Relaxed point defects in RhRu3Si4 (Im-3m)

Each is one defect in a periodic cell, named by the atoms that it adds and removes. Nearby atoms may have rearranged, and its site needn't be the most stable one. Unless it was free, the lattice is the bulk crystal's, which may come from another functional.

One interstitial H atom (HRh4Ru12Si16), relaxed in r2SCAN with the lattice free:
33
Lattice="-5.9826 -5.8103 0 0 5.8103 5.8103 0 5.8103 -5.8103" pbc="T T T"
Si -4.482 1.446 -4.361
Si -1.534 4.367 -4.375
Ru -5.871 2.899 -2.908
Rh -3.06 2.899 -2.908
Ru -0.237 2.9 -2.908
Ru -0.006 5.784 -2.908
Si -4.482 1.446 -1.454
Si -4.482 4.353 -1.454
Si -4.485 -1.445 -1.442
Si -1.534 1.432 -1.441
Si -1.534 4.367 -1.441
Si -1.455 7.25 -1.448
Rh -5.974 -0.006 -0.003
Ru -2.988 -0.006 -0.003
Ru -2.99 2.899 0.026
Ru -0.006 2.9 -0.023
Rh -5.974 5.805 -0.003
Ru -2.988 5.805 -0.003
Ru -0.006 8.71 0.018
Si -4.482 -1.457 1.449
Si -4.485 1.434 1.437
Si -1.455 1.44 1.443
Si -4.485 4.365 1.437
Si -1.455 4.359 1.443
Si -1.534 7.243 1.435
Ru -2.99 0.023 2.902
H -4.563 2.899 2.902
Rh -2.721 2.9 2.902
Ru -2.99 5.776 2.902
Ru -0.006 5.825 2.902
Si -4.485 1.434 4.368
Si -1.455 4.359 4.362
Ru -2.99 2.899 5.779
